Relaxed surfaces of IrRh2Te3 (P63/mmc)

Miller indices refer to the conventional cell with roughly a = 4.0 Å, c = 17.0 Å. A slab's termination, or an adsorbate's site, needn't be the most stable one. Unless it was free, the lattice is the bulk crystal's, which may come from another functional.

A (10-12) slab (8 Ir, 16 Rh and 24 Te atoms), relaxed in r2SCAN+rVV10 with the first 22 atoms held:
48
Lattice="4.0297 0 0 0 18.3353 0 0 0 28.3244" pbc="T T F"
Rh 0 2.57 11.473
Rh 2.015 11.737 11.473
Te 2.015 6.909 12.002
Te 0 9.988 12.011
Ir 0 5.182 12.549
Ir 2.015 14.35 12.549
Te 0 0.377 13.087
Te 2.015 3.455 13.096
Rh 0 7.795 13.624
Rh 2.015 16.963 13.624
Te 2.015 12.18 14.171
Te 0 15.191 14.153
Rh 2.015 1.241 14.7
Rh 0 10.409 14.7
Te 0 5.581 15.229
Te 2.015 8.659 15.238
Ir 2.015 3.854 15.776
Ir 0 13.021 15.776
Te 0 2.127 16.323
Te 2.015 17.384 16.314
Rh 2.015 6.466 16.851
Rh 0 15.634 16.851
Te 2.015 14.995 7.801
Te 2.015 11.428 7.865
Rh 0 13.22 8.34
Te 0 8.118 8.685
Rh 0 10.68 9.393
Ir 2.015 6.532 9.498
Ir 0 15.719 9.468
Te 2.015 1.564 9.848
Te 0 4.808 9.772
Rh 0 18.248 10.532
Rh 2.015 9.088 10.598
Te 0 13.469 10.893
Te 2.015 16.532 10.94
Te 0 10.84 17.384
Te 2.015 13.902 17.432
Rh 0 18.283 17.727
Rh 2.015 9.124 17.793
Te 0 7.473 18.476
Te 2.015 4.228 18.553
Ir 0 2.504 18.827
Ir 2.015 11.653 18.857
Rh 2.015 16.691 18.931
Te 2.015 0.918 19.64
Rh 2.015 14.151 19.985
Te 0 12.377 20.524
Te 0 15.943 20.459

A (20-23) slab (14 Ir, 28 Rh and 42 Te atoms), relaxed in r2SCAN+rVV10 with the first 27 atoms held:
84
Lattice="4.0297 0 0 2.0149 35.4892 0 0 0 25.8791" pbc="T T F"
Ir 2.015 7.071 11.338
Rh 4.03 18.9 11.338
Rh 2.015 30.731 11.338
Te 4.03 5.401 12.04
Te 2.015 17.184 12.026
Te 4.03 29.037 12.033
Rh 2.015 9.77 12.172
Rh 4.03 21.601 12.172
Ir 2.015 33.43 12.172
Te 2.015 2.334 12.311
Te 4.03 14.187 12.318
Te 2.015 25.971 12.304
Rh 4.03 0.641 13.005
Rh 2.015 12.471 13.006
Ir 4.03 24.3 13.006
Te 4.03 10.778 13.7
Te 2.015 22.63 13.707
Te 4.03 34.414 13.693
Rh 4.03 3.342 13.839
Ir 2.015 15.171 13.839
Rh 4.03 27 13.839
Te 2.015 7.711 13.971
Te 4.03 19.564 13.978
Te 2.015 31.417 13.985
Ir 4.03 6.041 14.673
Rh 2.015 17.87 14.673
Rh 4.03 29.701 14.673
Te 2.015 9.936 7.358
Te 4.03 21.852 7.411
Te 2.015 33.633 7.426
Te 2.015 6.485 7.654
Te 4.03 18.324 7.687
Te 2.015 30.097 7.797
Ir 4.03 8.3 8.026
Rh 2.015 20.178 8.054
Rh 4.03 31.914 8.145
Te 4.03 26.858 8.8
Te 4.03 3.299 8.937
Te 2.015 15.144 8.909
Ir 4.03 34.522 9.019
Rh 4.03 10.821 9.092
Rh 2.015 22.726 9.053
Rh 4.03 5.914 9.349
Ir 2.015 17.765 9.321
Rh 4.03 29.421 9.353
Ir 2.015 25.4 9.727
Rh 2.015 1.718 9.757
Rh 4.03 13.549 9.812
Te 4.03 0.017 10.37
Te 2.015 11.869 10.372
Te 4.03 23.733 10.382
Te 4.03 8.662 10.592
Ir 4.03 16.209 10.605
Te 2.015 20.536 10.608
Te 4.03 32.421 10.649
Rh 2.015 4.363 10.664
Rh 2.015 27.997 10.726
Te 2.015 28.022 15.237
Te 2.015 4.386 15.276
Te 4.03 16.173 15.267
Rh 4.03 8.802 15.54
Rh 2.015 20.632 15.503
Ir 4.03 32.438 15.527
Te 4.03 1.329 15.681
Te 2.015 13.189 15.682
Te 4.03 24.967 15.657
Rh 4.03 11.542 16.206
Ir 2.015 23.354 16.238
Rh 4.03 35.183 16.155
Rh 2.015 2.415 16.985
Te 2.015 9.952 17.048
Ir 4.03 14.226 17.038
Rh 2.015 26.047 16.989
Te 2.015 33.539 17.043
Te 4.03 21.793 17.091
Te 2.015 18.61 17.333
Te 4.03 6.737 17.353
Te 4.03 30.435 17.367
Rh 2.015 28.767 17.629
Ir 2.015 5.078 17.719
Rh 4.03 16.957 17.655
Te 2.015 15.223 18.549
Te 4.03 27.1 18.51
Te 4.03 3.482 18.585

A (10-13) slab (16 Ir, 32 Rh and 48 Te atoms), relaxed in r2SCAN+rVV10 with the first 42 atoms held:
96
Lattice="8.0594 0 0 2.0149 19.9268 0 0 0 26.2179" pbc="T T F"
Te 4.03 2.384 11.377
Te 8.059 2.384 11.377
Te 2.015 9.006 11.364
Te 6.045 9.006 11.364
Te 4.03 15.689 11.39
Te 8.059 15.689 11.39
Rh 2.015 0.57 11.624
Rh 6.045 0.57 11.624
Ir 4.03 7.213 11.624
Ir 8.059 7.213 11.624
Rh 2.015 13.856 11.625
Rh 6.045 13.856 11.625
Te 2.015 5.42 11.884
Te 6.045 5.42 11.884
Te 4.03 12.042 11.872
Te 8.059 12.042 11.872
Te 2.015 18.664 11.859
Te 6.045 18.664 11.859
Rh 2.015 2.976 13.109
Rh 6.045 2.976 13.109
Rh 4.03 9.617 13.109
Rh 8.059 9.617 13.109
Ir 2.015 16.26 13.109
Ir 6.045 16.26 13.109
Te 2.015 0.551 14.346
Te 6.045 0.551 14.346
Te 4.03 7.172 14.333
Te 8.059 7.172 14.333
Te 2.015 13.856 14.359
Te 6.045 13.856 14.359
Ir 2.015 5.38 14.594
Ir 6.045 5.38 14.594
Rh 4.03 12.022 14.594
Rh 8.059 12.022 14.594
Rh 2.015 18.664 14.593
Rh 6.045 18.664 14.593
Te 2.015 10.208 14.841
Te 6.045 10.208 14.841
Te 4.03 16.83 14.828
Te 8.059 16.83 14.828
Te 4.03 3.587 14.854
Te 8.059 3.587 14.854
Te 6.044 14.143 7.61
Te 2.016 16.829 7.75
Te 4.054 10.515 8.075
Te 8.046 10.517 8.083
Te 1.985 4.022 8.415
Te 6.075 4.028 8.417
Te 6.045 17.474 8.418
Ir 2.016 19.136 8.597
Te 2.114 0.545 8.815
Te 5.947 0.543 8.816
Rh 4.032 2.319 8.838
Te 4.028 7.219 8.842
Te 8.071 7.224 8.847
Ir 2.023 8.984 8.817
Ir 6.048 8.962 8.813
Rh 4.145 15.664 8.794
Rh 7.945 15.665 8.793
Rh 8.06 2.143 8.886
Te 2.016 13.812 8.955
Rh 4.374 12.841 9.068
Rh 7.715 12.845 9.068
Rh 8.06 4.755 10.13
Rh 4.029 4.778 10.151
Ir 4.08 18.092 10.214
Ir 8.009 18.092 10.213
Rh 2.011 11.417 10.297
Rh 6.046 11.316 10.41
Rh 8.058 1.276 15.808
Rh 4.034 1.176 15.921
Ir 3.979 14.427 16.004
Ir 8.11 14.427 16.005
Rh 2.015 7.814 16.067
Rh 6.044 7.837 16.088
Rh 3.685 19.679 17.15
Rh 8.404 19.675 17.15
Rh 6.044 10.45 17.332
Te 6.044 18.708 17.263
Ir 4.022 3.608 17.401
Ir 8.056 3.631 17.405
Te 2.017 5.374 17.375
Te 6.033 5.369 17.371
Rh 2.013 10.273 17.38
Te 3.931 12.048 17.403
Te 8.157 12.049 17.401
Rh 3.914 16.855 17.423
Rh 8.174 16.855 17.425
Ir 6.044 13.383 17.621
Te 4.06 8.57 17.803
Te 8.029 8.565 17.801
Te 2.015 15.045 17.8
Te 1.991 2.078 18.143
Te 6.058 2.076 18.135
Te 6.044 15.69 18.468
Te 2.016 18.377 18.608

A (10-10) slab (6 Ir, 12 Rh and 18 Te atoms), relaxed in r2SCAN+rVV10:
36
Lattice="4.0297 0 0 0 16.9549 0 0 0 23.6462" pbc="T T F"
Te 0 9.801 7.249
Te 0 15.631 7.249
Te 0 4.239 7.299
Ir 2.015 0.004 8.467
Rh 2.015 2.839 8.502
Rh 2.015 5.639 8.502
Ir 2.015 8.474 8.467
Rh 2.015 11.259 8.513
Rh 2.015 14.173 8.513
Te 0 12.716 9.431
Te 0 1.403 9.479
Te 0 7.075 9.479
Te 2.015 4.239 10.729
Te 2.015 9.859 10.693
Te 2.015 15.574 10.693
Ir 0 0 11.823
Rh 0 2.822 11.845
Rh 0 5.655 11.845
Ir 0 8.477 11.823
Rh 0 11.3 11.802
Rh 0 14.133 11.802
Te 2.015 12.716 12.917
Te 2.015 1.381 12.953
Te 2.015 7.096 12.953
Te 0 4.239 14.215
Te 0 9.88 14.167
Te 0 15.552 14.167
Rh 2.015 2.782 15.133
Rh 2.015 5.696 15.133
Rh 2.015 11.316 15.145
Rh 2.015 14.116 15.145
Ir 2.015 8.481 15.179
Ir 2.015 16.951 15.179
Te 0 12.716 16.347
Te 0 1.324 16.397
Te 0 7.153 16.397
